Relaxed surfaces of Lu2PbS4 (Fd-3m)

Miller indices refer to the conventional cell with roughly a = 11.5 Å. A slab's termination, or an adsorbate's site, needn't be the most stable one. Unless it was free, the lattice is the bulk crystal's, which may come from another functional.

A (111) slab with H added as an adsorbate (1 H, 16 Lu, 8 Pb and 32 S atoms, net moment 0.6 μB), relaxed in RPBE with the first 39 atoms held:
57
Lattice="8.2343 0 0 0 14.2622 0 0 0 28.6865" pbc="T T F"
Pb 6.176 3.842 6.995
Pb 2.059 10.451 7.042
Lu 2.059 1.266 7.104
S 2.059 13.27 8.103
S 0.111 2.366 8.175
S 4.006 2.366 8.175
S 2.059 5.912 8.338
S 4.151 9.439 8.29
S 8.201 9.439 8.29
S 6.176 13.104 8.275
S 6.176 5.959 8.402
Lu 6.176 10.688 9.567
Lu 0.066 7.15 9.679
Lu 4.051 7.15 9.679
Lu 4.254 14.143 9.778
Lu 8.098 14.143 9.778
Lu 2.059 3.778 9.871
S 2.059 1.183 10.916
S 6.176 8.336 11.002
S 6.176 0.921 11.312
S 4.378 12.002 11.294
S 7.973 12.002 11.294
S 0.24 4.921 11.41
S 3.877 4.921 11.41
S 2.059 8.017 11.375
Pb 2.059 10.675 12.322
Pb 6.176 3.589 12.385
Lu 2.059 6.003 13.125
Lu 6.176 13.013 13.062
Pb 2.059 1.165 13.802
Pb 6.176 8.342 13.864
S 6.176 10.999 14.812
S 4.357 14.095 14.776
S 7.994 14.095 14.776
S 2.059 3.833 14.874
S 0.261 7.015 14.893
S 3.856 7.015 14.893
S 2.059 10.68 15.185
S 6.176 3.571 15.27
Lu 6.153 1.034 16.365
Lu 0.123 4.831 16.44
Lu 3.995 4.813 16.443
Lu 8.195 12.013 16.428
Lu 2.14 8.239 16.5
Lu 4.17 11.909 16.508
S 2.046 13.017 17.825
S 6.189 13.094 17.837
S 2.06 5.934 17.9
S 4.022 9.546 17.917
S 8.161 9.509 17.909
S 4.222 2.394 18.012
S 8.111 2.41 18.016
S 6.135 5.786 18.088
H 0.601 9.912 19.013
Pb 2.042 0.966 19.217
Lu 6.163 3.503 19.221
Pb 5.902 8.381 19.28

A (111) slab (16 Lu, 8 Pb and 32 S atoms), relaxed in RPBE with the first 39 atoms held:
56
Lattice="8.2343 0 0 0 14.2622 0 0 0 28.6865" pbc="T T F"
Pb 6.176 3.842 6.995
Pb 2.059 10.451 7.042
Lu 2.059 1.266 7.104
S 2.059 13.27 8.103
S 0.111 2.366 8.175
S 4.006 2.366 8.175
S 2.059 5.912 8.338
S 4.151 9.439 8.29
S 8.201 9.439 8.29
S 6.176 13.104 8.275
S 6.176 5.959 8.402
Lu 6.176 10.688 9.567
Lu 0.066 7.15 9.679
Lu 4.051 7.15 9.679
Lu 4.254 14.143 9.778
Lu 8.098 14.143 9.778
Lu 2.059 3.778 9.871
S 2.059 1.183 10.916
S 6.176 8.336 11.002
S 6.176 0.921 11.312
S 4.378 12.002 11.294
S 7.973 12.002 11.294
S 0.24 4.921 11.41
S 3.877 4.921 11.41
S 2.059 8.017 11.375
Pb 2.059 10.675 12.322
Pb 6.176 3.589 12.385
Lu 2.059 6.003 13.125
Lu 6.176 13.013 13.062
Pb 2.059 1.165 13.802
Pb 6.176 8.342 13.864
S 6.176 10.999 14.812
S 4.357 14.095 14.776
S 7.994 14.095 14.776
S 2.059 3.833 14.874
S 0.261 7.015 14.893
S 3.856 7.015 14.893
S 2.059 10.68 15.185
S 6.176 3.571 15.27
Lu 6.176 0.977 16.316
Lu 0.136 4.871 16.404
Lu 3.979 4.873 16.412
Lu 4.182 11.867 16.506
Lu 8.168 11.866 16.509
Lu 2.06 8.328 16.619
S 2.059 13.061 17.786
S 6.175 13.105 17.849
S 2.055 5.911 17.912
S 0.03 9.572 17.889
S 4.085 9.577 17.895
S 4.228 2.391 18.011
S 8.123 2.389 18.01
S 6.178 5.75 18.079
Lu 6.177 3.493 19.079
Pb 6.175 8.564 19.142
Pb 2.057 0.914 19.194
